Relaxed structures from a DFT study of these cases:
- an N vacancy with added O near the interface of Si3N4 on Si(001)
- an N vacancy near the interface of Si3N4 on Si(001)

They can include metastable forms and reference structures, such as a clean host or a free molecule. Learned potentials proposed many of the starting structures, and made any amorphous part.

A periodic cell (H18N71OSi163, net moment 1 μB), relaxed in HSE06:
253
Lattice="11.5491 0 0 0 11.5491 0 0.5542 0.4135 28.1478" pbc="T T T"
N 6.863 3.519 0.038
Si 6.557 8.93 0.035
N 11.409 4.991 0.098
N 6.551 10.618 0.125
H 0.089 5.965 0.242
N 4.04 3.928 0.469
N 4.155 0.209 0.576
Si 9.706 0.438 0.806
Si 9.926 4.535 0.978
Si 9.709 8.455 0.975
Si 2.483 3.454 1.143
Si 5.64 3.793 1.216
Si 2.548 11.512 1.24
Si 2.815 7.722 1.347
Si 5.642 11.399 1.412
Si 5.208 7.827 1.558
Si 9.959 2.357 2.217
Si 2.123 5.657 2.344
Si 9.768 6.376 2.37
Si 5.882 5.802 2.512
Si 9.623 10.196 2.486
Si 5.985 1.91 2.576
Si 2.164 9.638 2.587
Si 2.263 1.803 2.704
Si 5.711 9.673 2.936
Si 8.028 2.166 3.723
Si 0.181 6.059 3.699
Si 0.195 2.155 3.785
Si 7.871 6.053 3.772
Si 0.094 9.889 3.768
Si 3.96 5.778 3.887
Si 7.819 9.854 3.958
Si 4.139 1.939 4.054
Si 3.836 9.745 4.226
Si 0.172 4.117 5.11
Si 7.92 4.085 5.116
Si 0.16 7.933 5.14
Si 0.157 0.235 5.188
Si 7.885 0.281 5.223
Si 7.846 7.892 5.241
Si 4.037 3.936 5.301
Si 3.942 7.708 5.317
Si 3.994 0.137 5.492
Si 9.817 4.075 6.517
Si 9.803 0.2 6.593
Si 2.052 4.047 6.563
Si 6.009 4.047 6.558
Si 2.013 7.863 6.612
Si 5.921 7.855 6.597
Si 9.801 7.875 6.553
Si 2.001 0.222 6.684
Si 6.001 0.207 6.676
Si 9.8 2.167 7.914
Si 9.798 5.967 7.938
Si 9.799 9.795 7.94
Si 2.025 2.172 7.985
Si 5.963 2.165 7.976
Si 5.954 5.949 7.954
Si 2.042 5.951 7.959
Si 2.056 9.79 7.967
Si 5.958 9.782 7.962
Si 3.995 2.177 9.291
Si 7.895 2.172 9.31
Si 11.673 2.175 9.347
Si 3.998 5.982 9.284
Si 7.867 5.975 9.311
Si 11.698 5.959 9.337
Si 4.007 9.806 9.296
Si 7.873 9.786 9.318
Si 11.705 9.777 9.344
Si 4.002 0.212 10.596
Si 7.873 0.216 10.608
Si 11.701 0.204 10.626
Si 3.987 4.094 10.676
Si 7.862 4.084 10.706
Si 11.7 4.087 10.739
Si 4.003 7.883 10.687
Si 7.85 7.875 10.702
Si 11.712 7.854 10.736
Si 5.929 0.261 11.933
Si 2.089 0.237 11.959
Si 5.902 4.106 12.04
Si 9.784 11.707 11.969
Si 2.099 4.113 12.088
Si 9.776 4.099 12.08
Si 9.761 7.837 12.068
Si 2.107 7.875 12.108
Si 5.915 7.901 12.075
Si 9.797 2.094 13.274
Si 5.854 2.155 13.338
Si 9.763 9.789 13.347
Si 2.055 9.893 13.336
Si 5.94 9.923 13.306
Si 2.136 2.14 13.352
Si 5.907 5.98 13.491
Si 9.758 5.977 13.534
Si 2.132 5.976 13.574
Si 7.841 2.04 14.535
Si 11.726 2.066 14.603
Si 4.002 10.103 14.616
Si 7.841 9.777 14.691
Si 11.677 9.8 14.701
Si 3.988 2.242 14.827
Si 7.8 5.885 14.902
Si 11.705 5.996 14.897
Si 4.078 6.028 15.015
Si 11.672 3.907 16.024
Si 4.108 8.262 15.965
Si 11.585 11.745 16.002
Si 7.827 11.753 15.952
Si 7.871 3.771 16.066
Si 7.753 7.897 16.148
Si 3.923 0.348 16.216
Si 11.815 7.985 16.22
Si 4.08 4.012 16.459
H 9.61 9.811 17.158
Si 9.672 0.696 17.323
Si 9.804 3.17 17.268
Si 9.732 8.315 17.301
Si 2.333 8.591 17.401
Si 5.985 11.727 17.393
Si 1.929 3.823 17.455
Si 5.882 8.551 17.469
Si 1.851 11.658 17.463
Si 6.181 3.251 17.642
N 6.056 10.154 18.177
N 2.072 10.123 18.267
N 6.259 1.581 18.452
N 2.741 7.353 18.553
O 1.234 1.084 18.683
N 5.62 7.381 18.729
H 6.371 6.706 18.824
N 9.805 3.988 18.859
H 11.568 7.157 18.922
H 6.8 10.116 18.883
N 6.659 4.334 18.961
N 1.336 4.569 18.952
Si 4.166 6.804 19.415
N 4.025 5.069 19.451
N 11.11 9.872 19.473
Si 9.884 11.117 19.465
Si 1.343 7.263 19.57
Si 9.819 8.674 19.612
Si 8.238 4.05 19.676
Si 11.339 4.188 19.729
Si 1.23 10.089 19.824
N 8.706 9.999 20.098
Si 0.626 1.182 20.218
Si 6.414 1.683 20.217
Si 5.38 4.279 20.204
Si 2.482 4.87 20.286
N 10.534 0.732 20.484
N 7.825 2.609 20.62
N 0.478 2.831 20.609
N 1.624 8.668 20.564
N 5.108 2.686 20.72
H 9.931 1.5 20.76
N 1.751 6.291 20.868
H 3.996 10.215 20.915
N 1.547 11.424 20.941
N 9.317 7.722 20.993
N 8.411 5.028 21.091
H 6.127 8.641 21.06
N 10.97 5.009 21.246
N 4.156 7.14 21.191
N 5.999 0.538 21.499
H 6.529 5.773 21.609
Si 2.58 7.689 21.556
Si 8.354 9.168 21.603
N 5.795 5.081 21.674
Si 9.625 6.114 21.686
N 3.108 4.329 21.818
N 6.63 9.187 21.757
N 4.006 10.366 21.923
Si 11.261 3.446 22.018
Si 8.306 3.574 21.999
Si 4.893 1.759 22.164
Si 4.293 5.67 22.215
Si 5.719 10.55 22.303
Si 2.664 11.42 22.294
N 3.182 1.53 22.377
N 9.789 2.758 22.38
H 11.61 8.715 22.487
Si 2.52 3.064 22.839
H 11.037 11.506 22.819
N 11.322 7.934 23.062
N 2.424 8.06 23.141
N 0.831 3.002 23.195
N 8.981 9.509 23.228
N 9.304 6.386 23.42
N 8.005 3.782 23.71
N 5.449 2 23.821
Si 9.829 8.057 23.831
N 10.903 11.489 23.828
N 8.235 0.918 23.866
Si 9.116 2.388 23.904
N 4.228 5.911 23.917
N 2.122 10.809 23.869
Si 1.117 7.402 23.953
N 6.071 10.794 24.012
N 1.375 5.759 24.098
Si 9.238 11.05 24.184
H 4.445 7.9 24.263
N 3.082 3.49 24.381
Si 2.677 9.216 24.356
Si 6.599 0.853 24.451
H 0.615 5.243 24.529
Si 8.403 5.298 24.481
Si 2.839 5.167 24.747
N 4.311 8.795 24.722
Si 11.999 2.722 24.829
Si 0.804 11.513 24.797
N 7.051 6.265 24.892
Si 5.502 5.607 25.021
N 10.293 2.497 25.063
Si 4.471 2.759 25.072
N 1.405 8.403 25.349
Si 5.572 9.745 25.299
N 1.295 1.464 25.54
N 10.1 8.378 25.557
N 5.235 4.109 25.791
N 11.959 4.062 25.893
N 8.806 10.81 25.858
N 9.124 4.86 26.015
N 6.582 0.985 26.192
Si 10.32 3.701 26.249
N 11.886 10.692 26.167
N 3.929 1.697 26.316
N 6.987 8.812 26.287
Si 11.66 9.017 26.274
Si 6.775 7.045 26.445
Si 8.821 9.201 26.358
N 2.82 5.311 26.487
N 4.767 10.55 26.536
N 5.201 6.485 26.565
Si 2.312 1.694 26.943
Si 5.045 0.606 27.006
H 4.053 10.01 27.002
Si 8.004 11.913 27.036
Si 4.444 5.034 27.069
Si 1.424 4.547 27.157
H 10.274 3.227 27.634
Si 8.589 5.063 27.68
N 7.796 6.563 27.693
Si 11.995 11.056 27.841
N 9.036 1.303 27.902
N 2.07 3.161 27.938
N 11.598 9.231 28.04
N 2.033 11.868 28.004
H 7.75 2.964 28.13
H 8.388 7.296 28.07
H 2.993 8.325 28.065
N 8.839 8.98 28.066

A periodic cell (H18N71OSi163, charge -1), relaxed in HSE06:
253
Lattice="11.5491 0 0 0 11.5491 0 0.5542 0.4135 28.1478" pbc="T T T"
N 6.867 3.525 0.032
Si 6.56 8.934 0.023
N 11.411 4.998 0.095
N 6.556 10.622 0.119
H 0.09 5.974 0.236
N 4.043 3.935 0.458
N 4.16 0.216 0.568
Si 9.709 0.441 0.799
Si 9.927 4.543 0.973
Si 9.713 8.458 0.966
Si 2.488 3.461 1.134
Si 5.642 3.799 1.208
Si 2.554 11.519 1.234
Si 2.825 7.729 1.343
Si 5.648 11.405 1.403
Si 5.217 7.834 1.552
Si 9.966 2.362 2.211
Si 2.131 5.664 2.339
Si 9.775 6.382 2.367
Si 5.889 5.808 2.506
Si 9.631 10.199 2.479
Si 5.992 1.916 2.568
Si 2.174 9.645 2.583
Si 2.272 1.811 2.698
Si 5.72 9.681 2.929
Si 8.036 2.17 3.718
Si 0.191 6.065 3.695
Si 0.204 2.161 3.779
Si 7.878 6.058 3.767
Si 0.104 9.894 3.763
Si 3.969 5.784 3.882
Si 4.149 1.945 4.05
Si 7.828 9.859 3.953
Si 3.847 9.752 4.223
Si 0.187 4.123 5.105
Si 7.933 4.09 5.112
Si 0.173 7.938 5.136
Si 0.17 0.241 5.184
Si 7.898 0.286 5.22
Si 7.858 7.897 5.237
Si 4.05 3.943 5.298
Si 3.954 7.714 5.312
Si 4.008 0.143 5.491
Si 9.833 4.08 6.513
Si 9.815 7.88 6.549
Si 9.817 0.206 6.59
Si 2.067 4.053 6.56
Si 6.024 4.053 6.555
Si 2.027 7.868 6.609
Si 5.935 7.861 6.592
Si 2.015 0.228 6.682
Si 6.017 0.213 6.676
Si 9.819 2.175 7.911
Si 9.817 5.972 7.934
Si 9.817 9.799 7.937
Si 2.043 2.178 7.983
Si 5.982 2.172 7.975
Si 2.059 5.956 7.958
Si 5.971 5.956 7.951
Si 2.074 9.795 7.967
Si 5.977 9.785 7.962
Si 4.014 2.185 9.291
Si 7.916 2.182 9.309
Si 11.691 2.182 9.347
Si 4.017 5.989 9.284
Si 7.887 5.981 9.305
Si 11.717 5.965 9.337
Si 4.027 9.811 9.296
Si 7.895 9.785 9.318
Si 11.723 9.78 9.343
Si 4.024 0.219 10.594
Si 7.896 0.22 10.599
Si 11.723 0.209 10.624
Si 4.008 4.101 10.677
Si 7.881 4.097 10.705
Si 11.722 4.094 10.74
Si 4.027 7.888 10.689
Si 7.882 7.873 10.708
Si 11.736 7.859 10.74
Si 5.956 0.263 11.924
Si 2.111 0.245 11.957
Si 5.923 4.11 12.044
Si 9.804 11.714 11.964
Si 2.121 4.119 12.092
Si 9.795 4.116 12.078
Si 9.793 7.838 12.084
Si 2.132 7.88 12.112
Si 5.944 7.895 12.074
Si 9.808 2.107 13.258
Si 5.875 2.153 13.335
Si 2.092 9.901 13.334
Si 5.978 9.921 13.29
Si 2.155 2.145 13.355
Si 9.798 9.801 13.351
Si 5.921 5.979 13.505
Si 2.159 5.983 13.582
Si 9.804 5.978 13.559
Si 7.863 2.045 14.533
Si 11.727 2.102 14.583
Si 4.051 10.108 14.601
Si 7.871 9.792 14.69
Si 11.714 9.833 14.704
Si 4.016 2.237 14.822
Si 7.826 5.883 14.902
Si 11.754 5.992 14.938
Si 4.093 6.011 15.04
Si 11.624 0.244 15.985
Si 4.134 8.27 15.952
Si 7.86 11.766 15.964
Si 7.903 3.772 16.07
Si 11.78 3.892 16.067
Si 7.781 7.902 16.137
Si 3.931 0.339 16.206
Si 11.861 8.02 16.218
Si 4.043 3.982 16.479
H 9.621 9.818 17.157
Si 9.715 0.711 17.329
Si 9.851 3.182 17.253
Si 9.764 8.322 17.284
Si 2.38 8.69 17.398
Si 5.995 11.733 17.377
Si 1.848 0.294 17.498
Si 1.972 3.373 17.542
Si 5.906 8.559 17.458
Si 6.183 3.259 17.623
N 6.08 10.16 18.162
N 2.1 10.216 18.255
N 6.267 1.584 18.446
N 2.782 7.406 18.521
N 5.65 7.396 18.729
O 0.87 0.825 18.795
H 6.393 6.711 18.813
N 9.818 3.982 18.857
H 11.603 7.169 18.854
H 6.834 10.121 18.858
N 6.675 4.335 18.954
N 1.368 4.443 18.952
N 4.045 5.094 19.438
Si 4.183 6.827 19.397
Si 1.37 7.307 19.512
N 11.097 9.874 19.486
Si 9.862 11.114 19.492
Si 9.825 8.666 19.597
Si 8.253 4.043 19.669
Si 11.362 4.146 19.725
Si 1.228 10.149 19.788
N 8.675 9.963 20.06
Si 6.411 1.693 20.204
Si 5.391 4.294 20.188
Si 2.486 4.875 20.234
Si 0.482 1.111 20.348
N 1.635 8.704 20.519
N 7.822 2.613 20.628
N 11.949 2.77 20.637
N 10.409 0.633 20.674
N 5.109 2.701 20.714
N 1.757 6.311 20.799
H 3.967 10.2 20.933
H 9.804 1.399 20.954
N 9.321 7.716 20.987
H 6.119 8.657 21.046
N 1.51 11.415 21.016
N 8.415 5.029 21.087
N 10.984 5.005 21.24
N 4.155 7.159 21.18
N 5.994 0.547 21.493
Si 2.57 7.709 21.515
H 6.516 5.795 21.602
Si 8.346 9.161 21.581
N 5.793 5.092 21.669
Si 9.636 6.109 21.672
N 3.089 4.349 21.797
N 6.621 9.19 21.753
N 4.002 10.379 21.936
Si 11.24 3.453 22.027
Si 8.285 3.587 22.003
Si 4.889 1.77 22.153
Si 4.28 5.683 22.191
Si 5.716 10.559 22.292
Si 2.661 11.432 22.314
N 3.182 1.543 22.38
N 9.767 2.785 22.408
H 11.601 8.706 22.442
Si 2.511 3.08 22.819
H 11.031 11.493 22.819
N 11.318 7.944 23.046
N 2.414 8.075 23.111
N 0.823 3.013 23.198
N 8.973 9.514 23.214
N 9.307 6.387 23.413
N 7.977 3.795 23.721
N 5.448 2.006 23.815
Si 9.826 8.063 23.812
N 10.903 11.487 23.831
N 8.23 0.926 23.868
Si 9.095 2.406 23.918
N 4.223 5.921 23.903
Si 1.114 7.412 23.928
N 2.136 10.822 23.896
N 6.068 10.8 24.006
N 1.373 5.77 24.086
H 4.447 7.906 24.246
Si 9.236 11.054 24.172
Si 2.677 9.219 24.339
Si 6.594 0.859 24.444
N 3.079 3.501 24.366
H 0.61 5.253 24.507
Si 8.399 5.311 24.474
Si 2.837 5.176 24.732
N 4.308 8.794 24.716
Si 11.99 2.728 24.827
Si 0.803 11.517 24.8
N 7.048 6.279 24.886
Si 5.497 5.617 25.004
N 10.282 2.504 25.072
Si 4.466 2.768 25.057
N 1.403 8.405 25.332
Si 5.567 9.751 25.287
N 1.285 1.472 25.544
N 10.1 8.382 25.544
N 5.232 4.118 25.778
N 11.955 4.071 25.891
N 8.804 10.814 25.85
N 9.124 4.876 26.012
N 6.581 0.99 26.188
Si 10.317 3.715 26.247
N 11.886 10.694 26.168
N 3.927 1.706 26.308
N 6.987 8.818 26.284
Si 11.662 9.017 26.261
Si 8.824 9.205 26.347
Si 6.771 7.052 26.438
N 2.819 5.317 26.476
N 4.768 10.556 26.531
N 5.197 6.493 26.556
Si 2.31 1.701 26.938
Si 5.044 0.614 26.995
H 4.044 10.021 26.987
Si 8.006 11.917 27.026
Si 1.424 4.555 27.148
Si 4.443 5.04 27.056
H 10.268 3.244 27.634
Si 8.588 5.074 27.675
N 7.787 6.569 27.691
Si 12 11.054 27.838
N 9.039 1.305 27.896
N 2.071 3.169 27.934
N 11.604 9.227 28.033
N 2.036 11.874 28.002
H 7.755 2.97 28.123
H 8.382 7.304 28.062
H 3.001 8.332 28.062
N 8.843 8.983 28.057
